Relaxed crystal structures

BaMg4Ge2 (P42/mnm), relaxed in PBEsol:
{"group": "P4_2/mnm", "cell": {"a": 8.687, "c": 4.402}, "sites": [["Ba", "2a", 0, 0, 0], ["Mg", "8i", 0.165, 0.5868, 0], ["Ge", "4f", 0.2843, 0.2843, 0]]}
